Relaxed structures: Fm-3m HfN(100) on I4/mmm Rb2HgO2(001)

8 cells of HfN(100) on 5 of Rb2HgO2(001), with [010] along [2-10]; the film is strained by +1.2% and +1.2% in the plane and −0.2% along its normal. The learned potential PET-MAD placed the film on the substrate, for up to three pairs of terminations. DFT then relaxed up to 6 Å on each side of the interface, with the rest of the substrate held and the rest of the film rigid, and the same atoms of each slab alone.

The interface (48 Hf, 15 Hg, 48 N, 30 O and 30 Rb atoms), relaxed in r2SCAN+rVV10:
171
Lattice="4.0872 8.1744 0 -8.1744 4.0872 0 0 0 48" pbc="T T F"
Rb -2.037 2.052 6.909
Rb -6.124 6.139 6.909
Rb -2.037 6.139 6.909
Rb 2.05 6.139 6.909
Rb -2.037 10.226 6.909
O -8.166 4.098 7.409
O -4.078 4.098 7.409
O 0.009 4.098 7.409
O -4.079 8.185 7.409
O 0.009 8.185 7.409
Hg 0.004 0.006 9.379
Hg -4.083 4.093 9.379
Hg 0.004 4.093 9.379
Hg -4.083 8.18 9.379
Hg 0.004 8.18 9.379
O 0 0 11.348
O -4.087 4.087 11.348
O 0 4.087 11.348
O -4.087 8.174 11.348
O 0 8.174 11.348
Rb -2.044 2.044 11.75
Rb -6.131 6.131 11.75
Rb -2.044 6.131 11.75
Rb 2.044 6.131 11.75
Rb -2.044 10.218 11.75
Rb 0 0 14.108
Rb -4.087 4.087 14.108
Rb 0 4.087 14.108
Rb -4.087 8.174 14.108
Rb 0 8.174 14.108
O -2.044 2.044 14.511
O -6.131 6.131 14.511
O -2.044 6.131 14.511
O 2.044 6.131 14.511
O -2.044 10.218 14.511
Hg -2.044 2.044 16.495
Hg -6.131 6.131 16.495
Hg -2.044 6.131 16.495
Hg 2.044 6.131 16.495
Hg -2.044 10.218 16.495
O -2.044 2.044 18.479
O -6.131 6.131 18.479
O -2.044 6.131 18.479
O 2.044 6.131 18.479
O -2.044 10.218 18.479
Rb 0 0 18.881
Rb -4.087 4.087 18.881
Rb 0 4.087 18.881
Rb -4.087 8.174 18.881
Rb 0 8.174 18.881
Rb -2.044 2.044 21.24
Rb -6.131 6.131 21.24
Rb -2.044 6.131 21.24
Rb 2.044 6.131 21.24
Rb -2.044 10.218 21.24
O -0.046 8.106 21.488
O 0.065 3.985 21.587
O -4.094 4.083 21.674
O -4.123 8.252 21.663
Hg 0.114 8.962 23.432
Hg -0.074 4.182 23.542
Hg -4.817 3.552 23.627
Hg -4.019 8.17 23.637
O 2.722 8.285 23.603
Hg -7.519 4.093 23.962
O -0.201 4.413 25.493
O -3.938 8.057 25.605
Rb 1.919 6.475 25.699
Rb -1.951 1.993 26.017
Rb -2.67 5.53 26.131
Rb -6.354 6.7 26.194
Rb -1.615 9.565 26.425
O 0.093 1.038 27.508
O -4.053 3.43 27.48
O 0.761 8.197 27.498
Hf 0.001 1.133 29.339
Hf -4.092 3.264 29.321
Hf 0.953 8.281 29.329
N -2.047 2.207 29.711
N 1.009 3.213 29.71
N -3.053 5.27 29.729
N 3.049 7.264 29.733
N -4.1 8.326 29.703
N -1.074 9.357 29.713
N -6.143 4.218 29.785
Hf -1.014 4.229 29.819
Hf 2.043 5.243 29.847
N -0.029 6.244 29.751
Hf -5.12 6.289 29.847
Hf -3.088 10.353 29.843
Hf -2.08 7.296 29.852
N -0.019 1.16 31.915
N -4.097 3.209 31.909
N -1.032 4.232 31.891
N 2.024 5.248 31.905
N -5.121 6.275 31.91
N -2.06 7.295 31.907
N 0.999 8.316 31.894
N -3.086 10.358 31.905
Hf -2.091 2.125 31.951
Hf 0.96 3.127 32.026
Hf -6.146 4.222 32.012
Hf -3.109 5.168 32.028
Hf 0.014 6.334 32.028
Hf 3.02 7.401 32.008
Hf -4.103 8.32 32.04
Hf -0.941 9.393 32.005
Hf -0.012 1.165 34.219
Hf -4.107 3.212 34.218
Hf -1.033 4.236 34.169
Hf 2.025 5.24 34.171
Hf -5.123 6.28 34.17
Hf -2.069 7.287 34.172
Hf 1.001 8.313 34.212
Hf -3.085 10.355 34.177
N -2.061 2.184 34.252
N 0.994 3.203 34.277
N -6.153 4.222 34.278
N -3.08 5.239 34.278
N -0.015 6.277 34.275
N 3.049 7.3 34.267
N -4.102 8.322 34.283
N -1.036 9.34 34.266
N -0.018 1.162 36.459
Hf -2.061 2.184 36.459
N -4.105 3.206 36.459
Hf 1.004 3.206 36.459
Hf -6.148 4.228 36.459
N -1.039 4.228 36.459
Hf -3.083 5.25 36.459
N 2.026 5.25 36.459
N -5.127 6.271 36.459
Hf -0.018 6.271 36.459
N -2.061 7.293 36.459
Hf 3.048 7.293 36.459
Hf -4.105 8.315 36.459
N 1.004 8.315 36.459
Hf -1.039 9.337 36.459
N -3.083 10.358 36.459
Hf -0.015 1.162 38.702
N -2.058 2.184 38.727
Hf -4.102 3.206 38.702
N 1.008 3.206 38.727
N -6.145 4.228 38.727
Hf -1.037 4.227 38.702
N -3.08 5.25 38.727
Hf 2.029 5.249 38.702
Hf -5.124 6.271 38.702
N -0.014 6.271 38.727
Hf -2.058 7.293 38.702
N 3.051 7.293 38.727
N -4.101 8.315 38.727
Hf 1.007 8.315 38.702
N -1.036 9.337 38.727
Hf -3.08 10.358 38.702
Hf -2.056 2.184 40.852
Hf 1.01 3.206 40.852
Hf -6.143 4.228 40.852
Hf -3.078 5.25 40.852
Hf -0.012 6.272 40.852
Hf 3.053 7.294 40.852
Hf -4.099 8.315 40.852
Hf -1.034 9.337 40.852
N -0.011 1.163 41.042
N -4.098 3.207 41.042
N -1.033 4.229 41.042
N 2.033 5.251 41.042
N -5.12 6.272 41.042
N -2.055 7.294 41.042
N 1.011 8.316 41.042
N -3.076 10.36 41.042

The strained slab of Fm-3m HfN(100) alone (48 Hf and 48 N atoms), relaxed in r2SCAN+rVV10:
96
Lattice="4.0872 8.1744 0 -8.1744 4.0872 0 0 0 25.6" pbc="T T F"
N -2.067 2.187 7.149
N 0.998 3.209 7.15
N -6.154 4.231 7.15
N -3.089 5.252 7.15
N -0.024 6.274 7.15
N 3.042 7.296 7.15
N -4.111 8.318 7.15
N -1.046 9.339 7.15
Hf -0.024 1.165 7.322
Hf -4.111 3.209 7.322
Hf -1.046 4.23 7.322
Hf 2.019 5.252 7.322
Hf -5.133 6.274 7.322
Hf -2.067 7.296 7.322
Hf 0.998 8.318 7.322
Hf -3.089 10.362 7.322
N -0.024 1.165 9.406
N -4.111 3.209 9.405
N -1.046 4.231 9.405
N 2.019 5.253 9.405
N -5.133 6.274 9.405
N -2.068 7.296 9.405
N 0.998 8.318 9.405
N -3.09 10.362 9.405
Hf -2.068 2.187 9.497
Hf 0.998 3.209 9.497
Hf -6.155 4.231 9.497
Hf -3.09 5.253 9.497
Hf -0.025 6.274 9.497
Hf 3.041 7.296 9.497
Hf -4.111 8.318 9.497
Hf -1.047 9.339 9.497
Hf -0.025 1.166 11.638
Hf -4.112 3.209 11.638
Hf -1.046 4.231 11.638
Hf 2.019 5.253 11.639
Hf -5.134 6.274 11.638
Hf -2.068 7.296 11.638
Hf 0.997 8.318 11.638
Hf -3.09 10.362 11.638
N -2.068 2.188 11.741
N 0.997 3.209 11.741
N -6.155 4.231 11.741
N -3.09 5.253 11.741
N -0.025 6.275 11.741
N 3.041 7.296 11.741
N -4.112 8.318 11.741
N -1.046 9.34 11.741
N -0.025 1.166 13.919
Hf -2.068 2.188 13.919
N -4.112 3.209 13.919
Hf 0.997 3.209 13.919
Hf -6.155 4.231 13.919
N -1.046 4.231 13.919
Hf -3.09 5.253 13.919
N 2.019 5.253 13.919
N -5.134 6.275 13.919
Hf -0.025 6.275 13.919
N -2.068 7.296 13.919
Hf 3.041 7.297 13.919
Hf -4.112 8.318 13.919
N 0.997 8.318 13.919
Hf -1.046 9.34 13.919
N -3.09 10.362 13.919
Hf -0.022 1.165 16.163
N -2.065 2.188 16.187
Hf -4.109 3.209 16.163
N 1.001 3.21 16.187
N -6.152 4.231 16.187
Hf -1.044 4.231 16.163
N -3.087 5.253 16.187
Hf 2.022 5.253 16.163
Hf -5.131 6.274 16.163
N -0.021 6.275 16.187
Hf -2.065 7.296 16.163
N 3.044 7.297 16.187
N -4.108 8.318 16.187
Hf 1 8.318 16.163
N -1.043 9.34 16.187
Hf -3.087 10.362 16.163
Hf -2.063 2.188 18.313
Hf 1.002 3.21 18.313
Hf -6.15 4.231 18.313
Hf -3.085 5.253 18.313
Hf -0.019 6.275 18.313
Hf 3.046 7.297 18.313
Hf -4.106 8.319 18.313
Hf -1.041 9.341 18.313
N -0.018 1.167 18.503
N -4.105 3.21 18.503
N -1.04 4.232 18.503
N 2.025 5.254 18.503
N -5.127 6.276 18.503
N -2.062 7.298 18.503
N 1.004 8.319 18.503
N -3.084 10.363 18.503
